Relaxed surfaces of TeClCu2 (I-42d)

Miller indices refer to the conventional cell with roughly a = 5.6 Å, c = 11.3 Å. A slab's termination, or an adsorbate's site, needn't be the most stable one. Unless it was free, the lattice is the bulk crystal's, which may come from another functional.

A (112) slab (8 Cl, 16 Cu and 8 Te atoms), relaxed in r2SCAN+rVV10 with the first 8 atoms held:
32
Lattice="6.9075 0 0 0 7.9096 0 0 0 27.2298" pbc="T T F"
Cu 2.451 3.879 13.615
Cu 5.905 6.008 13.615
Cu 2.364 0.076 13.739
Cu 5.818 1.901 13.739
Cl 0.115 0 14.488
Cl 3.568 1.977 14.488
Te 0.115 3.955 14.488
Te 3.568 5.932 14.488
Te 4.797 4.788 7.858
Te 0.809 5.304 7.902
Cl 5.717 0.524 8.17
Cl 2.272 1.781 8.212
Cu 1.127 7.727 8.483
Cu 4.602 2.412 8.809
Cu 3.241 6.292 9.164
Cu 4.793 0.126 10.249
Cu 1.332 2.036 10.293
Cu 1.136 5.856 10.334
Cu 4.642 4.323 10.372
Te 2.49 7.817 11.236
Te 5.941 2.239 11.252
Cl 2.491 3.912 11.331
Cl 5.979 6.072 11.337
Cu 6.078 2.5 16.493
Cu 3.153 1.126 16.598
Cu 4.163 6.652 16.841
Cu 0.442 0.286 16.87
Cu 0.431 4.512 17.088
Cl 5.056 4.706 17.627
Cl 1.572 6.344 17.606
Te 1.441 2.325 17.937
Te 5.089 0.749 18.101

A (112) slab (8 Cl, 16 Cu and 8 Te atoms), relaxed in r2SCAN+rVV10 with the first 16 atoms held:
32
Lattice="6.9075 0 0 0 7.9096 0 0 0 24.8603" pbc="T T F"
Cu 0.072 3.879 10.372
Cu 3.526 6.008 10.372
Cu 6.893 0.076 10.497
Cu 3.439 1.901 10.497
Cl 4.643 0 11.245
Cl 1.189 1.977 11.245
Te 4.643 3.955 11.245
Te 1.189 5.932 11.245
Cu 1.262 2.053 13.615
Cu 4.715 7.834 13.615
Cu 4.628 4.031 13.739
Cu 1.175 5.856 13.739
Te 2.379 0 14.488
Te 5.833 1.977 14.488
Cl 2.379 3.955 14.488
Cl 5.833 5.932 14.488
Te 6.859 0.699 7.829
Te 3.405 1.278 7.829
Cl 0.996 4.271 8.192
Cl 4.449 5.616 8.192
Cu 3.282 3.675 8.65
Cu 6.736 6.212 8.65
Cu 5.428 2.278 9.169
Cu 1.974 7.609 9.169
Cu 2.387 3.981 16.912
Cu 5.841 5.906 16.912
Cu 2.157 0.176 16.984
Cu 5.611 1.802 16.984
Cl 3.397 2.023 17.625
Te 0.003 3.819 17.61
Te 3.457 6.068 17.61
Cl 6.85 7.864 17.625

A (111) slab (12 Cl, 24 Cu and 12 Te atoms), relaxed in r2SCAN+rVV10 with the first 19 atoms held:
48
Lattice="7.9096 0 0 -3.9548 11.9971 0 0 0 25.0662" pbc="T T F"
Te 1.977 2.022 10.469
Cl 5.932 2.022 10.469
Cu -2.053 9.382 10.864
Cu 2.053 9.332 11.007
Te 0 10.693 11.402
Cl 3.955 10.693 11.402
Cu 0.076 6.057 11.797
Cu 3.879 6.007 11.941
Te -1.977 7.368 12.336
Cl 1.977 7.368 12.336
Cu 5.856 2.731 12.731
Cu 2.053 2.681 12.874
Te 0 4.043 13.269
Cl 3.955 4.043 13.269
Cu 4.031 11.403 13.664
Cu -0.076 11.353 13.808
Cl 1.977 0.718 14.203
Te 5.932 0.718 14.203
Cu 1.901 8.078 14.597
Cl 3.808 0.009 7.665
Te 3.52 11.428 7.669
Te 2.846 8.681 8.382
Cl -1.572 8.821 8.645
Cu 1.815 0.026 8.689
Cu 1.365 10.724 9.015
Cu 0.524 8.311 9.211
Te 4.406 5.181 9.452
Cl 0.445 5.969 9.487
Cu -0.171 0.707 9.875
Cu 4.08 0.731 9.919
Cu 4.455 7.617 10.034
Cu 2.106 4.499 10.075
Cu 6.067 4.722 11.274
Cu -1.91 7.811 14.844
Cl -0.037 9.205 14.952
Te 4.044 9.313 15.087
Cu 3.883 4.419 15.628
Cu -0.138 4.835 15.683
Cl 5.772 5.859 16.024
Te 1.982 6.012 16.081
Cu 5.353 2.205 16.246
Cu 0.822 11.697 16.244
Cu 1.355 1.471 16.466
Cl -0.426 2.807 16.836
Cu -3.487 11.074 16.878
Te 3.304 2.796 17.495
Te -1.224 11.792 17.714
Cl 2.421 11.26 17.797

A (103) slab (16 Cl, 32 Cu and 16 Te atoms), relaxed in r2SCAN+rVV10 with the first 22 atoms held:
64
Lattice="10.5012 0 0 2.9788 10.7819 0 0 0 26.777" pbc="T T F"
Te 8.38 0.586 11.433
Te 9.87 5.977 11.433
Cu 10.662 1.518 11.824
Cu 12.151 6.909 11.824
Te 3.13 4.938 12.215
Te 4.619 10.329 12.215
Cu 3.979 0.351 12.546
Cu 5.468 5.742 12.546
Cl 6.891 3.899 12.997
Cl 8.38 9.29 12.997
Cu 9.115 4.623 13.389
Cu 10.605 10.014 13.389
Cl 10.652 2.86 13.78
Cl 12.141 8.251 13.78
Cu 2.318 3.711 14.231
Cu 3.807 9.102 14.231
Te 3.912 1.82 14.562
Te 5.401 7.211 14.562
Cu 6.194 2.752 14.953
Cu 7.683 8.143 14.953
Te 7.673 0.781 15.344
Te 9.163 6.172 15.344
Cl 8.736 0.193 7.739
Te 4.4 4.263 7.842
Cl 11.297 5.747 7.82
Te 6.116 9.732 8.029
Te 8.763 8.415 8.407
Te 7.303 4.212 8.908
Cu 2.823 5.956 8.869
Cu 7.991 1.787 9.014
Cu 9.378 5.791 8.986
Cu 10.48 10.036 9.422
Cu 7.955 10.378 9.751
Cu 2.506 0.482 9.921
Cl 1.299 2.42 9.925
Cu 3.216 3.694 10.023
Cu 5.1 5.315 9.994
Cl 2.681 7.982 9.952
Cu 4.876 8.871 10.113
Cl 4.869 1.608 10.791
Cl 6.204 7.111 10.867
Cu 9.195 8.399 10.93
Cu 7.13 2.767 11.015
Cu 9.874 1.963 15.829
Cu 11.43 7.136 15.771
Cl 2.483 5.299 15.922
Cl 3.837 10.738 15.903
Cu 3.13 0.733 16.732
Cu 2.354 3.071 16.687
Cu 4.511 6.262 16.725
Cl 5.862 4.241 16.801
Cl 7.362 9.589 16.792
Cu 3.653 8.689 16.854
Cu 8.382 5.267 17.54
Cu 8.235 2.359 17.57
Te 10.376 3.64 17.701
Cu 6.014 7.985 17.736
Cu 10.727 10.629 17.719
Cu 4.63 2.558 17.82
Te 11.748 8.361 17.906
Cl 6.561 1.491 18.813
Te 2.479 1.891 18.906
Cl 7.472 6.701 18.952
Te 3.871 7.389 18.951
